Relaxed structures from a DFT study of these cases:
- the reaction Zn* + HCOOH(g) → Zn(HCOO)* + H* (on O) at a top Zn atom (originally bonded to 3 O) on bare wurtzite ZnO(10-10)
- a top Zn atom (originally bonded to 3 O) carrying 1 HCOO (the surface has 1 H on its O atoms) on bare wurtzite ZnO(10-10)

They can include metastable forms and reference structures, such as a clean host or a free molecule. Learned potentials proposed many of the starting structures, and made any amorphous part.

A slab (CH2O66Zn64), relaxed in r2SCAN+rVV10 with the first 64 atoms held:
133
Lattice="12.232 0 0 -5.4269 10.9622 0 0 0 30" pbc="T T F"
O 2.527 0.332 6
O 8.643 0.332 6
O 4.228 3.072 6
O 10.344 3.072 6
O -0.187 5.813 6
O 5.929 5.813 6
O 1.514 8.554 6
O 7.63 8.554 6
Zn 0.992 1.289 6.344
Zn 7.108 1.289 6.344
Zn 2.693 4.03 6.344
Zn 8.809 4.03 6.344
Zn -1.722 6.77 6.344
Zn 4.394 6.77 6.344
Zn -0.02 9.511 6.344
Zn 6.096 9.511 6.344
Zn 3.892 1.382 6.815
Zn 10.008 1.382 6.815
Zn -0.522 4.123 6.815
Zn 5.593 4.123 6.815
Zn 1.179 6.863 6.815
Zn 7.295 6.863 6.815
Zn -3.236 9.604 6.815
Zn 2.88 9.604 6.815
O 5.562 0.35 6.964
O 11.678 0.35 6.964
O 1.147 3.091 6.964
O 7.263 3.091 6.964
O 2.848 5.832 6.964
O 8.964 5.832 6.964
O -1.566 8.572 6.964
O 4.55 8.572 6.964
O 3.349 1.715 8.765
O 9.465 1.715 8.765
O -1.066 4.455 8.765
O 5.05 4.455 8.765
O 0.635 7.196 8.765
O 6.751 7.196 8.765
O -3.779 9.936 8.765
O 2.336 9.936 8.765
Zn 6.102 0.01 8.878
Zn 12.218 0.01 8.878
Zn 1.687 2.75 8.878
Zn 7.803 2.75 8.878
Zn 3.389 5.491 8.878
Zn 9.505 5.491 8.878
Zn -1.026 8.231 8.878
Zn 5.09 8.231 8.878
Zn 3.021 0.02 9.675
Zn 9.136 0.02 9.675
Zn 4.722 2.76 9.675
Zn 10.838 2.76 9.675
Zn 0.307 5.501 9.675
Zn 6.423 5.501 9.675
Zn 2.008 8.242 9.675
Zn 8.124 8.242 9.675
O 0.285 1.722 9.758
O 6.401 1.722 9.758
O 1.986 4.463 9.758
O 8.102 4.463 9.758
O -2.428 7.203 9.758
O 3.688 7.203 9.758
O -0.727 9.944 9.758
O 5.389 9.944 9.758
O 2.5 0.35 11.548
O 7.594 8.575 11.547
O 8.598 0.356 11.554
Zn 0.829 1.385 11.639
O 4.198 3.056 11.58
O 10.303 3.105 11.559
Zn 2.531 4.111 11.64
Zn 8.618 4.133 11.634
O -0.214 5.819 11.561
O 5.912 5.833 11.576
Zn -1.888 6.854 11.611
Zn 4.227 6.869 11.638
O 1.482 8.571 11.561
Zn -0.188 9.631 11.63
Zn 5.923 9.62 11.641
Zn 6.916 1.399 11.651
Zn 9.999 1.385 12.432
Zn -0.502 4.099 12.43
Zn 5.587 4.114 12.446
Zn 1.193 6.853 12.426
Zn 2.881 9.608 12.444
O 11.662 0.362 12.535
Zn 3.87 1.342 12.519
O 2.85 5.818 12.545
O 8.953 5.847 12.542
Zn 7.286 6.905 12.484
O -1.571 8.548 12.507
O 4.546 8.567 12.549
Zn -3.238 9.607 12.457
O 5.562 0.341 12.566
O 1.155 3.078 12.565
O 7.262 3.095 12.568
O 9.45 1.724 14.345
O -1.077 4.484 14.346
O 0.606 7.195 14.343
O -3.744 9.934 14.296
O 3.349 1.643 14.423
O 5.061 4.443 14.369
Zn 9.451 5.434 14.398
O 6.797 7.207 14.404
Zn -1.004 8.337 14.37
O 2.333 9.953 14.354
Zn 0.031 0.019 14.465
Zn 6.062 0.019 14.529
Zn 1.711 2.711 14.524
Zn 7.782 2.755 14.523
Zn 3.397 5.487 14.492
Zn 5.088 8.223 14.492
Zn -1.234 2.664 14.947
Zn 0.516 5.374 14.919
Zn 2.164 8.147 14.95
Zn 3.906 10.871 14.95
Zn 4.865 2.635 14.996
Zn 6.585 5.404 14.995
O 0.289 1.714 15.302
O 6.426 1.709 15.341
O 2.035 4.427 15.308
O 8.139 4.458 15.35
O -2.435 7.209 15.287
O 3.702 7.189 15.295
Zn 8.07 8.353 15.31
O -0.708 9.91 15.331
O 5.453 9.924 15.279
Zn -2.349 10.872 15.363
H -2.222 7.108 16.223
O -4.153 8.787 17.204
O -3.175 10.83 17.158
C -3.794 9.892 17.705
H -4.058 10.034 18.764

A slab (CH2O66Zn64), relaxed in r2SCAN+rVV10 with the first 64 atoms held:
133
Lattice="12.232 0 0 -5.4269 10.9622 0 0 0 30" pbc="T T F"
O 2.527 0.332 6
O 8.643 0.332 6
O 4.228 3.072 6
O 10.344 3.072 6
O -0.187 5.813 6
O 5.929 5.813 6
O 1.514 8.554 6
O 7.63 8.554 6
Zn 0.992 1.289 6.344
Zn 7.108 1.289 6.344
Zn 2.693 4.03 6.344
Zn 8.809 4.03 6.344
Zn -1.722 6.77 6.344
Zn 4.394 6.77 6.344
Zn -0.02 9.511 6.344
Zn 6.096 9.511 6.344
Zn 3.892 1.382 6.815
Zn 10.008 1.382 6.815
Zn -0.522 4.123 6.815
Zn 5.593 4.123 6.815
Zn 1.179 6.863 6.815
Zn 7.295 6.863 6.815
Zn -3.236 9.604 6.815
Zn 2.88 9.604 6.815
O 5.562 0.35 6.964
O 11.678 0.35 6.964
O 1.147 3.091 6.964
O 7.263 3.091 6.964
O 2.848 5.832 6.964
O 8.964 5.832 6.964
O -1.566 8.572 6.964
O 4.55 8.572 6.964
O 3.349 1.715 8.765
O 9.465 1.715 8.765
O -1.066 4.455 8.765
O 5.05 4.455 8.765
O 0.635 7.196 8.765
O 6.751 7.196 8.765
O -3.779 9.936 8.765
O 2.336 9.936 8.765
Zn 6.102 0.01 8.878
Zn 12.218 0.01 8.878
Zn 1.687 2.75 8.878
Zn 7.803 2.75 8.878
Zn 3.389 5.491 8.878
Zn 9.505 5.491 8.878
Zn -1.026 8.231 8.878
Zn 5.09 8.231 8.878
Zn 3.021 0.02 9.675
Zn 9.136 0.02 9.675
Zn 4.722 2.76 9.675
Zn 10.838 2.76 9.675
Zn 0.307 5.501 9.675
Zn 6.423 5.501 9.675
Zn 2.008 8.242 9.675
Zn 8.124 8.242 9.675
O 0.285 1.722 9.758
O 6.401 1.722 9.758
O 1.986 4.463 9.758
O 8.102 4.463 9.758
O -2.428 7.203 9.758
O 3.688 7.203 9.758
O -0.727 9.944 9.758
O 5.389 9.944 9.758
O 2.485 0.324 11.582
O 8.598 0.356 11.56
Zn 0.829 1.393 11.632
Zn 6.909 1.402 11.639
O 4.213 3.106 11.581
O 10.321 3.09 11.557
Zn 8.632 4.13 11.635
O -0.203 5.829 11.556
O 5.897 5.833 11.551
Zn -1.881 6.877 11.634
Zn 4.225 6.856 11.631
O 1.465 8.563 11.554
O 7.6 8.563 11.551
Zn -0.217 9.61 11.639
Zn 5.941 9.591 11.617
Zn 2.529 4.14 11.654
Zn 3.879 1.388 12.447
Zn 10.001 1.389 12.419
Zn -0.516 4.126 12.442
Zn 1.188 6.852 12.45
Zn 2.853 9.603 12.41
O 5.545 0.343 12.541
O 11.658 0.335 12.545
O 7.255 3.088 12.533
Zn 5.605 4.164 12.517
O 8.994 5.815 12.515
Zn 7.329 6.835 12.462
O 4.527 8.592 12.53
Zn -3.255 9.56 12.502
O 1.149 3.08 12.567
O 2.862 5.833 12.592
O -1.573 8.566 12.552
O 9.489 1.728 14.346
O -1.075 4.494 14.339
O 0.597 7.205 14.346
O 6.758 7.175 14.282
O 2.323 9.907 14.342
Zn 0.069 0.084 14.396
O 3.364 1.711 14.381
O 5.113 4.479 14.434
Zn 5.086 8.089 14.358
O -3.807 9.897 14.409
Zn 1.699 2.759 14.524
Zn 7.783 2.801 14.469
Zn 9.456 5.547 14.478
Zn -1.103 8.225 14.51
Zn 0.63 10.958 14.474
Zn 3.433 5.484 14.561
Zn 3.74 10.956 14.943
Zn -1.228 2.718 14.975
Zn 4.934 2.66 14.978
Zn 0.478 5.403 14.967
Zn 2.139 8.105 14.968
Zn -2.254 10.855 14.982
O 0.288 1.715 15.33
O 6.473 1.668 15.283
O 8.157 4.439 15.287
O 2.017 4.458 15.332
Zn 6.592 5.489 15.337
O -2.463 7.212 15.322
O 3.713 7.23 15.345
Zn 8.138 8.135 15.336
O -0.705 9.913 15.322
O 5.367 9.949 15.275
H 5.682 9.702 16.162
O 6.958 8.394 16.948
O 6.227 6.26 17.133
C 6.357 7.434 17.526
H 5.897 7.681 18.496

A slab (CH2O66Zn64), relaxed in r2SCAN+rVV10 with the first 64 atoms held:
133
Lattice="12.232 0 0 -5.4269 10.9622 0 0 0 30" pbc="T T F"
O 2.527 0.332 6
O 8.643 0.332 6
O 4.228 3.072 6
O 10.344 3.072 6
O -0.187 5.813 6
O 5.929 5.813 6
O 1.514 8.554 6
O 7.63 8.554 6
Zn 0.992 1.289 6.344
Zn 7.108 1.289 6.344
Zn 2.693 4.03 6.344
Zn 8.809 4.03 6.344
Zn -1.722 6.77 6.344
Zn 4.394 6.77 6.344
Zn -0.02 9.511 6.344
Zn 6.096 9.511 6.344
Zn 3.892 1.382 6.815
Zn 10.008 1.382 6.815
Zn -0.522 4.123 6.815
Zn 5.593 4.123 6.815
Zn 1.179 6.863 6.815
Zn 7.295 6.863 6.815
Zn -3.236 9.604 6.815
Zn 2.88 9.604 6.815
O 5.562 0.35 6.964
O 11.678 0.35 6.964
O 1.147 3.091 6.964
O 7.263 3.091 6.964
O 2.848 5.832 6.964
O 8.964 5.832 6.964
O -1.566 8.572 6.964
O 4.55 8.572 6.964
O 3.349 1.715 8.765
O 9.465 1.715 8.765
O -1.066 4.455 8.765
O 5.05 4.455 8.765
O 0.635 7.196 8.765
O 6.751 7.196 8.765
O -3.779 9.936 8.765
O 2.336 9.936 8.765
Zn 6.102 0.01 8.878
Zn 12.218 0.01 8.878
Zn 1.687 2.75 8.878
Zn 7.803 2.75 8.878
Zn 3.389 5.491 8.878
Zn 9.505 5.491 8.878
Zn -1.026 8.231 8.878
Zn 5.09 8.231 8.878
Zn 3.021 0.02 9.675
Zn 9.136 0.02 9.675
Zn 4.722 2.76 9.675
Zn 10.838 2.76 9.675
Zn 0.307 5.501 9.675
Zn 6.423 5.501 9.675
Zn 2.008 8.242 9.675
Zn 8.124 8.242 9.675
O 0.285 1.722 9.758
O 6.401 1.722 9.758
O 1.986 4.463 9.758
O 8.102 4.463 9.758
O -2.428 7.203 9.758
O 3.688 7.203 9.758
O -0.727 9.944 9.758
O 5.389 9.944 9.758
O 7.613 8.589 11.544
O 2.501 0.334 11.551
O 8.601 0.361 11.559
Zn 0.835 1.37 11.643
Zn 6.915 1.386 11.63
O 4.179 3.045 11.574
O 10.305 3.094 11.558
Zn 2.51 4.107 11.638
Zn 8.637 4.129 11.613
O -0.223 5.819 11.562
O 5.911 5.844 11.587
Zn -1.893 6.877 11.625
Zn 4.219 6.884 11.642
O 1.489 8.576 11.558
Zn -0.194 9.626 11.65
Zn 5.942 9.624 11.639
Zn 10.024 1.37 12.421
Zn -0.504 4.101 12.431
Zn 5.55 4.119 12.41
Zn 1.172 6.867 12.439
Zn 2.888 9.604 12.442
Zn 3.858 1.329 12.525
O 7.241 3.116 12.538
O 2.842 5.817 12.529
O 8.93 5.822 12.525
Zn 7.3 6.931 12.478
O -1.541 8.543 12.539
Zn -3.206 9.59 12.499
O 5.569 0.358 12.569
O 11.672 0.355 12.556
O 1.145 3.069 12.568
O 4.561 8.577 12.55
O 9.436 1.759 14.334
O -1.117 4.462 14.34
O -3.748 9.914 14.319
O 3.332 1.641 14.425
Zn 7.732 2.672 14.381
O 5.033 4.391 14.364
Zn -2.69 5.625 14.37
O 0.641 7.206 14.351
O 6.848 7.262 14.409
O 2.335 9.943 14.352
Zn 6.066 0.001 14.526
Zn 1.698 2.712 14.532
Zn 3.34 5.465 14.468
Zn -1.061 8.268 14.509
Zn 5.134 8.28 14.499
Zn -5.379 10.936 14.505
Zn -1.203 2.642 14.914
Zn 6.389 5.544 14.9
Zn 2.217 8.122 14.944
Zn 3.873 10.905 14.948
Zn 4.852 2.579 15.014
Zn 0.443 5.406 14.955
O 3.773 7.155 15.249
O 0.294 1.692 15.316
O 1.977 4.441 15.302
O 8.041 4.498 15.293
O -2.388 7.174 15.344
O -0.71 9.935 15.311
O 5.406 9.972 15.308
O 6.45 1.713 15.369
Zn -3.937 8.275 15.396
Zn -2.362 10.854 15.387
H 8.229 4.402 16.234
O -4.374 8.957 17.177
O -3.207 10.9 17.161
C -3.973 10.044 17.667
H -4.341 10.272 18.68

A slab (CH2O66Zn64), relaxed in r2SCAN+rVV10 with the first 64 atoms held:
133
Lattice="12.232 0 0 -5.4269 10.9622 0 0 0 30" pbc="T T F"
O 2.527 0.332 6
O 8.643 0.332 6
O 4.228 3.072 6
O 10.344 3.072 6
O -0.187 5.813 6
O 5.929 5.813 6
O 1.514 8.554 6
O 7.63 8.554 6
Zn 0.992 1.289 6.344
Zn 7.108 1.289 6.344
Zn 2.693 4.03 6.344
Zn 8.809 4.03 6.344
Zn -1.722 6.77 6.344
Zn 4.394 6.77 6.344
Zn -0.02 9.511 6.344
Zn 6.096 9.511 6.344
Zn 3.892 1.382 6.815
Zn 10.008 1.382 6.815
Zn -0.522 4.123 6.815
Zn 5.593 4.123 6.815
Zn 1.179 6.863 6.815
Zn 7.295 6.863 6.815
Zn -3.236 9.604 6.815
Zn 2.88 9.604 6.815
O 5.562 0.35 6.964
O 11.678 0.35 6.964
O 1.147 3.091 6.964
O 7.263 3.091 6.964
O 2.848 5.832 6.964
O 8.964 5.832 6.964
O -1.566 8.572 6.964
O 4.55 8.572 6.964
O 3.349 1.715 8.765
O 9.465 1.715 8.765
O -1.066 4.455 8.765
O 5.05 4.455 8.765
O 0.635 7.196 8.765
O 6.751 7.196 8.765
O -3.779 9.936 8.765
O 2.336 9.936 8.765
Zn 6.102 0.01 8.878
Zn 12.218 0.01 8.878
Zn 1.687 2.75 8.878
Zn 7.803 2.75 8.878
Zn 3.389 5.491 8.878
Zn 9.505 5.491 8.878
Zn -1.026 8.231 8.878
Zn 5.09 8.231 8.878
Zn 3.021 0.02 9.675
Zn 9.136 0.02 9.675
Zn 4.722 2.76 9.675
Zn 10.838 2.76 9.675
Zn 0.307 5.501 9.675
Zn 6.423 5.501 9.675
Zn 2.008 8.242 9.675
Zn 8.124 8.242 9.675
O 0.285 1.722 9.758
O 6.401 1.722 9.758
O 1.986 4.463 9.758
O 8.102 4.463 9.758
O -2.428 7.203 9.758
O 3.688 7.203 9.758
O -0.727 9.944 9.758
O 5.389 9.944 9.758
O 7.591 8.574 11.55
O 2.495 0.332 11.566
O 8.605 0.351 11.559
Zn 0.823 1.382 11.639
Zn 6.927 1.394 11.647
O 4.2 3.087 11.563
O 10.307 3.093 11.559
Zn 2.522 4.129 11.639
Zn 8.624 4.127 11.634
O -0.215 5.827 11.561
O 5.912 5.837 11.566
Zn -1.89 6.867 11.623
Zn 4.229 6.87 11.639
O 1.476 8.572 11.559
Zn -0.196 9.623 11.634
Zn 5.916 9.615 11.643
Zn 3.889 1.372 12.445
Zn 10.009 1.379 12.442
Zn -0.514 4.11 12.435
Zn 5.598 4.126 12.445
Zn 1.191 6.856 12.435
Zn 2.88 9.6 12.442
O 11.673 0.35 12.549
O 1.148 3.082 12.547
O 2.85 5.825 12.548
O 8.962 5.832 12.533
Zn 7.3 6.889 12.477
O -1.575 8.563 12.533
O 4.542 8.566 12.549
Zn -3.259 9.584 12.477
O 5.557 0.344 12.562
O 7.26 3.087 12.562
O -1.072 4.462 14.349
O 0.628 7.201 14.35
O 3.354 1.711 14.359
O 9.463 1.722 14.354
O 5.058 4.456 14.359
Zn 9.46 5.442 14.418
O 6.786 7.207 14.368
Zn -1.005 8.29 14.418
O -3.772 9.904 14.367
O 2.331 9.938 14.354
Zn -0.002 0.008 14.495
Zn 6.091 0.014 14.516
Zn 1.687 2.749 14.497
Zn 7.792 2.754 14.516
Zn 3.387 5.488 14.497
Zn 5.095 8.218 14.495
Zn -1.218 2.652 14.973
Zn 4.895 2.655 14.979
Zn 0.483 5.394 14.964
Zn 6.585 5.419 14.995
Zn 2.185 8.134 14.973
Zn -2.26 10.877 14.995
Zn 3.887 10.874 14.963
O -2.408 7.189 15.234
O 0.32 1.702 15.309
O 6.431 1.701 15.332
O 2.016 4.442 15.309
O 8.126 4.453 15.329
O 3.72 7.178 15.309
O -0.71 9.924 15.33
O 5.425 9.919 15.286
Zn 8.095 8.262 15.36
H -2.306 7.126 16.256
O 7.918 8.378 17.275
O -2.443 7.211 17.754
C -3.462 7.848 18.064
H -3.684 7.989 19.134
